Relaxed surfaces of Ni21Sn2B6 (Fm-3m)

Miller indices refer to the conventional cell with roughly a = 10.5 Å. A slab's termination, or an adsorbate's site, needn't be the most stable one. Unless it was free, the lattice is the bulk crystal's, which may come from another functional.

A (111) slab with H added as an adsorbate (B12HNi42Sn4, net moment 5.8 μB), relaxed in r2SCAN with the first 29 atoms held:
59
Lattice="7.4149 0 0 -3.7075 6.4215 0 0 0 25.4444" pbc="T T F"
Ni 0 0 5.957
Ni 2.458 0.038 6.004
Ni 4.957 0.038 6.004
Ni 1.262 2.11 6.004
Ni 6.153 2.11 6.004
Ni 2.511 4.273 6.004
Ni 4.903 4.273 6.004
Sn 0 4.281 6.7
Ni 3.707 2.14 6.786
B 2.062 1.19 7.58
B 5.353 1.19 7.58
B 3.707 4.041 7.58
Ni 0 1.429 7.971
Ni -2.47 5.707 7.971
Ni 2.47 5.707 7.971
Ni 3.707 0.06 8.218
Ni 1.906 3.181 8.218
Ni 5.509 3.181 8.218
Ni 2.007 1.159 9.611
Ni 5.408 1.159 9.611
Ni 3.707 4.104 9.611
Ni 0 2.841 9.908
Ni -1.247 5.001 9.908
Ni 1.247 5.001 9.908
B 3.707 0.192 10.295
B 2.02 3.115 10.295
B 5.395 3.115 10.295
Sn 0 0 10.431
Ni 3.707 2.14 11
Ni 2.466 0.023 11.946
Ni 4.949 0.023 11.946
Ni 1.253 2.124 11.946
Ni 6.162 2.124 11.946
Ni 2.494 4.275 11.946
Ni 4.921 4.275 11.946
Ni 0 4.281 11.96
Ni 0 0 12.876
Sn 3.707 2.14 13.469
B 0 1.966 13.584
B -2.005 5.439 13.584
B 2.005 5.439 13.584
Ni -1.269 3.548 14.007
Ni 1.269 3.548 14.007
Ni 0 5.747 14.007
Ni 1.69 0.976 14.267
Ni 5.725 0.976 14.267
Ni 3.707 4.47 14.267
Ni 0 1.997 15.667
Ni -1.978 5.423 15.667
Ni 1.978 5.423 15.667
Ni 3.707 0.704 16.097
Ni 2.463 2.859 16.097
Ni 4.952 2.859 16.097
B 1.626 0.939 16.259
B 5.789 0.939 16.259
B 3.707 4.544 16.259
Sn 0 4.281 16.518
Ni 0 0 16.986
H 3.707 2.14 16.972

A (111) slab with H added as an adsorbate (B12HNi42Sn4, net moment 4.8 μB), relaxed in r2SCAN with the first 29 atoms held:
59
Lattice="7.4149 0 0 -3.7075 6.4215 0 0 0 25.4444" pbc="T T F"
Ni 0 0 5.963
Sn 0 4.281 6.441
B 1.661 0.959 6.662
B 5.754 0.959 6.662
B 3.707 4.504 6.662
Ni 3.707 0.717 6.929
Ni 2.475 2.852 6.929
Ni 4.94 2.852 6.929
Ni 0 1.986 7.279
Ni -1.988 5.429 7.279
Ni 1.988 5.429 7.279
Ni 1.7 0.981 8.671
Ni 5.715 0.981 8.671
Ni 3.707 4.459 8.671
Ni -1.256 3.556 8.957
Ni 1.256 3.556 8.957
Ni 0 5.731 8.957
B 0 1.949 9.351
B -2.02 5.447 9.351
B 2.02 5.447 9.351
Sn 3.707 2.14 9.487
Ni 0 0 10.056
Ni 2.461 0.019 11
Ni 4.954 0.019 11
Ni 1.247 2.122 11
Ni 6.168 2.122 11
Ni 0 4.281 11
Ni 2.493 4.281 11
Ni 4.921 4.281 11
Ni 3.708 2.14 11.931
Sn -3.706 6.421 12.522
B 3.708 0.189 12.664
B 2.017 3.117 12.663
B 5.398 3.116 12.664
Ni 0 2.846 13.025
Ni -1.239 4.996 13.022
Ni 1.242 4.999 13.025
Ni 2.03 1.175 13.343
Ni 5.386 1.171 13.341
Ni 3.705 4.076 13.343
Ni 3.703 0.06 14.739
Ni 1.906 3.181 14.735
Ni 5.507 3.185 14.739
Ni -2.483 5.715 14.94
Ni 0.001 1.43 14.976
Ni 2.47 5.705 14.976
B 2.062 1.18 15.377
B 5.355 1.19 15.367
B 3.716 4.046 15.377
Ni 3.709 2.14 16.17
Sn -0.016 4.291 16.21
Ni 4.965 0.034 16.94
Ni 1.254 2.138 16.937
Ni 6.161 2.105 16.94
Ni 2.483 4.267 16.937
Ni 2.462 0.037 16.967
Ni 7.405 0.005 17.01
Ni 4.907 4.271 16.967
H -2.434 5.686 17.885

A (111) slab with H added as an adsorbate (B12HNi42Sn4, net moment 4.6 μB), relaxed in r2SCAN with the first 29 atoms held:
59
Lattice="7.4149 0 0 -3.7075 6.4215 0 0 0 25.4444" pbc="T T F"
Ni 0 0 5.963
Sn 0 4.281 6.441
B 1.661 0.959 6.662
B 5.754 0.959 6.662
B 3.707 4.504 6.662
Ni 3.707 0.717 6.929
Ni 2.475 2.852 6.929
Ni 4.94 2.852 6.929
Ni 0 1.986 7.279
Ni -1.988 5.429 7.279
Ni 1.988 5.429 7.279
Ni 1.7 0.981 8.671
Ni 5.715 0.981 8.671
Ni 3.707 4.459 8.671
Ni -1.256 3.556 8.957
Ni 1.256 3.556 8.957
Ni 0 5.731 8.957
B 0 1.949 9.351
B -2.02 5.447 9.351
B 2.02 5.447 9.351
Sn 3.707 2.14 9.487
Ni 0 0 10.056
Ni 2.461 0.019 11
Ni 4.954 0.019 11
Ni 1.247 2.122 11
Ni 6.168 2.122 11
Ni 0 4.281 11
Ni 2.493 4.281 11
Ni 4.921 4.281 11
Ni 3.707 2.142 11.93
Sn 0 0 12.526
B 3.707 0.19 12.664
B 2.016 3.115 12.665
B 5.399 3.115 12.665
Ni 0 2.841 13.028
Ni -1.241 4.995 13.019
Ni 1.241 4.995 13.019
Ni 2.032 1.178 13.345
Ni 5.382 1.178 13.345
Ni 3.707 4.072 13.346
Ni 3.707 0.037 14.731
Ni 1.891 3.191 14.748
Ni 5.524 3.191 14.748
Ni 0 1.416 14.98
Ni -2.472 5.701 14.956
Ni 2.472 5.701 14.956
B 2.057 1.181 15.367
B 5.358 1.181 15.367
B 3.707 4.041 15.378
Ni 3.707 2.125 16.147
Sn 0 4.272 16.288
Ni 2.467 0.036 16.936
Ni 4.948 0.036 16.936
Ni 1.259 2.095 16.947
Ni 6.155 2.095 16.947
Ni 0 0 17.002
Ni 2.51 4.251 16.966
Ni 4.905 4.251 16.966
H 3.707 4.972 17.93

A (111) slab with OH added as an adsorbate (B12HNi42OSn4, net moment 5.7 μB), relaxed in r2SCAN with the first 29 atoms held:
60
Lattice="7.4149 0 0 -3.7075 6.4215 0 0 0 25.4444" pbc="T T F"
Ni 0 0 5.957
Ni 2.458 0.038 6.004
Ni 4.957 0.038 6.004
Ni 1.262 2.11 6.004
Ni 6.153 2.11 6.004
Ni 2.511 4.273 6.004
Ni 4.903 4.273 6.004
Sn 0 4.281 6.7
Ni 3.707 2.14 6.786
B 2.062 1.19 7.58
B 5.353 1.19 7.58
B 3.707 4.041 7.58
Ni 0 1.429 7.971
Ni -2.47 5.707 7.971
Ni 2.47 5.707 7.971
Ni 3.707 0.06 8.218
Ni 1.906 3.181 8.218
Ni 5.509 3.181 8.218
Ni 2.007 1.159 9.611
Ni 5.408 1.159 9.611
Ni 3.707 4.104 9.611
Ni 0 2.841 9.908
Ni -1.247 5.001 9.908
Ni 1.247 5.001 9.908
B 3.707 0.192 10.295
B 2.02 3.115 10.295
B 5.395 3.115 10.295
Sn 0 0 10.431
Ni 3.707 2.14 11
Ni 2.461 0.027 11.937
Ni 1.246 2.124 11.943
Ni -0.004 4.284 11.944
Ni 2.492 4.281 11.941
Ni 4.915 4.277 11.937
Ni 4.949 0.028 11.957
Ni 6.158 2.122 11.958
Ni 7.401 0.009 12.887
Sn 3.736 2.125 13.459
B -0.003 1.944 13.608
B -2.004 5.438 13.568
B 2.023 5.453 13.604
Ni -1.237 3.554 13.991
Ni 1.262 3.556 13.975
Ni 0.012 5.719 13.99
Ni 1.708 0.977 14.24
Ni 3.715 4.455 14.239
Ni 5.728 0.975 14.353
Ni -1.978 5.421 15.638
Ni 0.033 1.946 15.676
Ni 2.04 5.425 15.675
Ni 3.699 0.712 15.97
Ni 2.473 2.854 15.999
Ni 4.939 2.854 15.962
B 1.702 0.945 16.249
B 3.743 4.471 16.246
Sn 0.031 4.271 16.465
B 5.65 1 16.567
Ni -3.583 6.35 17.045
O 6.02 0.797 17.961
H 6.21 1.632 18.411

A (111) slab with OH added as an adsorbate (B12HNi42OSn4, net moment 5.3 μB), relaxed in r2SCAN with the first 29 atoms held:
60
Lattice="7.4149 0 0 -3.7075 6.4215 0 0 0 25.4444" pbc="T T F"
Ni 0 0 5.963
Sn 0 4.281 6.441
B 1.661 0.959 6.662
B 5.754 0.959 6.662
B 3.707 4.504 6.662
Ni 3.707 0.717 6.929
Ni 2.475 2.852 6.929
Ni 4.94 2.852 6.929
Ni 0 1.986 7.279
Ni -1.988 5.429 7.279
Ni 1.988 5.429 7.279
Ni 1.7 0.981 8.671
Ni 5.715 0.981 8.671
Ni 3.707 4.459 8.671
Ni -1.256 3.556 8.957
Ni 1.256 3.556 8.957
Ni 0 5.731 8.957
B 0 1.949 9.351
B -2.02 5.447 9.351
B 2.02 5.447 9.351
Sn 3.707 2.14 9.487
Ni 0 0 10.056
Ni 2.461 0.019 11
Ni 4.954 0.019 11
Ni 1.247 2.122 11
Ni 6.168 2.122 11
Ni 0 4.281 11
Ni 2.493 4.281 11
Ni 4.921 4.281 11
Ni 3.707 2.145 11.934
Sn 0 0.007 12.519
B 3.707 0.184 12.658
B 2.018 3.116 12.657
B 5.396 3.116 12.657
Ni 0 2.849 13.026
Ni -1.246 4.998 13.034
Ni 1.246 4.998 13.034
Ni 2.035 1.16 13.34
Ni 5.38 1.16 13.34
Ni 3.707 4.096 13.344
Ni 3.707 0.069 14.74
Ni 1.926 3.158 14.717
Ni 5.489 3.158 14.717
Ni 0 1.414 14.951
Ni -2.448 5.709 15.015
Ni 2.448 5.709 15.015
B 2.053 1.171 15.382
B 5.362 1.171 15.382
B 3.707 4.039 15.368
Ni 3.707 2.145 16.132
Sn 0 4.251 16.056
Ni 1.248 2.12 16.928
Ni 6.167 2.12 16.928
Ni 2.509 4.243 16.944
Ni 4.906 4.243 16.944
Ni 0 -0.001 16.978
Ni 2.457 0.008 17.019
Ni 4.958 0.008 17.019
O 3.707 0.085 18.459
H 3.707 0.944 18.896

A (111) slab with OH added as an adsorbate (B12HNi42OSn4, net moment 6.9 μB), relaxed in r2SCAN with the first 29 atoms held:
60
Lattice="7.4149 0 0 -3.7075 6.4215 0 0 0 25.4444" pbc="T T F"
Ni 0 0 5.963
Sn 0 4.281 6.441
B 1.661 0.959 6.662
B 5.754 0.959 6.662
B 3.707 4.504 6.662
Ni 3.707 0.717 6.929
Ni 2.475 2.852 6.929
Ni 4.94 2.852 6.929
Ni 0 1.986 7.279
Ni -1.988 5.429 7.279
Ni 1.988 5.429 7.279
Ni 1.7 0.981 8.671
Ni 5.715 0.981 8.671
Ni 3.707 4.459 8.671
Ni -1.256 3.556 8.957
Ni 1.256 3.556 8.957
Ni 0 5.731 8.957
B 0 1.949 9.351
B -2.02 5.447 9.351
B 2.02 5.447 9.351
Sn 3.707 2.14 9.487
Ni 0 0 10.056
Ni 2.461 0.019 11
Ni 4.954 0.019 11
Ni 1.247 2.122 11
Ni 6.168 2.122 11
Ni 0 4.281 11
Ni 2.493 4.281 11
Ni 4.921 4.281 11
Ni 3.709 2.141 11.932
Sn 0.005 0.003 12.521
B 3.71 0.186 12.663
B 2.016 3.12 12.663
B 5.4 3.118 12.656
Ni 0.005 2.844 13.026
Ni -1.242 5.004 13.026
Ni 1.247 5.001 13.035
Ni 2.038 1.177 13.343
Ni 5.382 1.166 13.343
Ni 3.7 4.078 13.343
Ni 5.533 3.194 14.713
Ni 3.704 0.05 14.757
Ni 1.895 3.182 14.757
Ni 0.021 1.427 14.982
Ni -2.461 5.726 14.982
Ni 2.5 5.724 15.002
B 2.074 1.197 15.376
B 5.369 1.199 15.355
B 3.723 4.05 15.355
Ni 3.735 2.156 16.12
Sn 0.013 4.289 16.23
Ni 4.994 0.045 16.947
Ni 6.14 2.143 16.924
Ni 4.925 4.246 16.924
Ni 2.536 4.302 16.947
Ni 2.546 0.041 16.991
Ni 1.308 2.184 16.991
Ni 3.678 6.405 17.084
O 1.294 0.747 18.317
H 1.347 0.778 19.276
